Relaxed surfaces of GeSSe2Te3Cd3Li2 (P1)

Miller indices refer to the conventional cell with roughly a = 7.7 Å, b = 7.6 Å, c = 7.8 Å, alpha = 60.3°, beta = 61.1°, gamma = 59.7°. A slab's termination, or an adsorbate's site, needn't be the most stable one. Unless it was free, the lattice is the bulk crystal's, which may come from another functional.

A (010) slab (6 Cd, 2 Ge, 4 Li, 2 S, 4 Se and 6 Te atoms), relaxed in r2SCAN+rVV10 with the first 10 atoms held:
24
Lattice="7.7006 0 0 3.6407 6.7982 0 0 0 24.8226" pbc="T T F"
Li 3.708 0.441 9.812
Ge 7.706 0.022 10.272
S 1.772 1.105 11.082
Se 5.775 1.179 11.052
Cd 6.212 3.875 11.255
Te 3.478 4.547 11.437
Li 1.525 1.862 13.386
Cd 9.01 6.787 13.456
Te 7.664 4.333 13.612
Se 3.94 2.178 14.146
Te 3.571 2.058 7.259
Li 5.385 0.003 7.577
Cd 4.91 4.3 7.945
Se 3.803 6.737 7.927
Te 7.539 4.68 8.836
Cd 2.045 3.026 9.391
Te 3.734 6.789 14.97
Cd 5.86 5.063 15.665
Li 7.589 2.284 16.419
Ge 3.868 2.129 16.51
Cd 9.644 5.498 16.61
S 5.616 3.18 17.33
Se 1.972 3.116 17.497
Te 7.342 6.609 17.625

A (010) slab (12 Cd, 4 Ge, 8 Li, 4 S, 8 Se and 12 Te atoms), relaxed in r2SCAN+rVV10 with the first 16 atoms held:
48
Lattice="7.7117 0 0 0.4408 13.5767 0 0 0 26.772" pbc="T T F"
Cd 2.714 3.142 11.255
Cd 6.79 9.93 11.255
Te 2.015 5.869 11.437
Te 6.091 12.657 11.437
Li 6.438 6.322 13.386
Li 2.802 13.111 13.386
Cd 6.601 2.05 13.456
Cd 2.966 8.838 13.456
Te 3.803 2.078 13.612
Te 7.879 8.866 13.612
Se 0.145 4.343 14.146
Se 4.221 11.131 14.146
Te 0.049 0.027 15.076
Te 4.125 6.815 15.076
Cd 3.758 4.088 15.577
Cd 7.835 10.876 15.577
Te 4.026 11.478 7.206
Te 7.65 4.577 7.313
Li 6.674 2.009 7.625
Cd 6.589 11.203 7.925
Cd 2.576 4.604 7.955
Se 4.098 6.745 7.976
Se 0.525 13.383 7.972
Te 4.095 2.412 8.92
Te 0.478 9.179 8.981
Cd 7.645 6.483 9.336
Cd 4.078 13.238 9.299
Li 2.82 10.47 9.496
Li 6.298 3.83 9.785
Ge 4.116 6.8 10.274
Ge 0.515 13.522 10.298
Se 0.14 2.226 11.066
S 5.888 5.753 11.145
Se 4.212 9.041 11.107
S 2.292 12.474 11.099
Li 2.21 1.297 16.138
Cd 1.791 7.932 16.118
Li 6.071 8.114 16.448
Ge 7.751 4.384 16.466
Ge 4.196 11.201 16.495
Cd 5.735 0.842 16.686
S 1.875 3.407 17.305
S 6.023 10.28 17.318
Se 7.816 6.534 17.529
Se 4.051 13.339 17.523
Te 2.086 10.221 17.642
Te 5.68 3.449 17.685
Li 2.244 5.472 18.3

A (001) slab (6 Cd, 2 Ge, 4 Li, 2 S, 4 Se and 6 Te atoms), relaxed in r2SCAN+rVV10 with the first 10 atoms held:
24
Lattice="7.5986 0 0 -3.7187 6.6517 0 0 0 25.0822" pbc="T T F"
Ge 0.006 0.002 10.64
Li 1.617 3.35 11.188
Li 0.117 6.18 11.349
S 1.866 0.963 11.395
Se 5.763 1.2 11.396
Se 3.88 4.422 11.475
Te 0.219 4.313 13.607
Cd 1.178 1.678 13.818
Cd 5.034 4.255 13.953
Te 3.996 1.696 14.527
Te 4.123 2.428 7.176
Te -3.444 6.395 8.031
Cd 5.087 0.087 8.158
Cd 1.643 2.162 8.291
Te 0.193 4.401 9.059
Cd 5.283 3.192 9.63
Te 3.922 6.364 15.415
Cd 1.382 5.172 16.106
Ge 3.886 2.069 17.114
Li -0.011 1.795 17.366
Li -1.973 5.415 17.409
S 5.723 3.119 17.624
Se 1.977 3.216 17.808
Se 0.169 6.545 18.001

A (110) slab (6 Cd, 2 Ge, 4 Li, 2 S, 4 Se and 6 Te atoms), relaxed in r2SCAN+rVV10 with the first 10 atoms held:
24
Lattice="7.6206 0 0 -0.0822 7.7113 0 0 0 25.3901" pbc="T T F"
Te 3.658 3.761 10.744
Cd 3.771 6.561 10.676
S 7.551 1.81 11.807
Te 7.151 5.645 11.915
Li 2.135 2.163 12.71
Li 5.337 2.337 12.68
Te 3.701 0.007 13.263
Cd 1.258 6.363 14.026
Se 1.967 3.787 14.63
Se 5.856 3.762 14.733
Te 7.559 3.68 7.554
Li -0.036 6.376 7.837
Cd 5.442 2.707 8.928
Se 5.719 0.003 9.045
Se 1.815 7.678 9.135
Cd 0.874 3.726 10.142
Ge 0.017 0.019 10.502
Cd 0.096 2.215 15.603
Cd 4.77 7.23 15.818
Ge 3.902 3.598 16.079
Te -0.063 7.328 16.278
S 3.914 5.39 17.36
Te 3.976 1.576 17.625
Li 2.224 7.016 17.649

A (111) slab (6 Cd, 2 Ge, 4 Li, 2 S, 4 Se and 6 Te atoms), relaxed in r2SCAN+rVV10 with the first 11 atoms held:
24
Lattice="7.6206 0 0 3.6257 6.8366 0 0 0 24.6192" pbc="T T F"
Te 7.409 0.052 9.659
S 3.638 2.292 10.256
Cd 4.598 4.653 10.854
Li 5.843 1.771 11.073
Li 1.424 1.897 11.197
Te 7.366 4.301 11.203
Te 3.238 4.468 13.416
Cd 7.479 6.008 13.424
Se 5.675 1.179 13.518
Se 1.943 1.081 13.558
Ge 7.619 0.018 14.257
Te 3.254 0.036 7.101
Se 2.042 3.712 7.14
Se 5.751 3.463 7.406
Cd 7.84 1.956 7.687
Ge 3.806 2.34 7.989
Cd 8.579 5.544 8.837
Cd 5.003 3.238 15.259
Cd 1.49 2.514 15.94
Te 7.344 4.675 15.952
Li 5.239 0.246 16.364
S 7.623 0.242 16.471
Li 5.863 6.639 17.234
Te 3.714 2.198 17.539
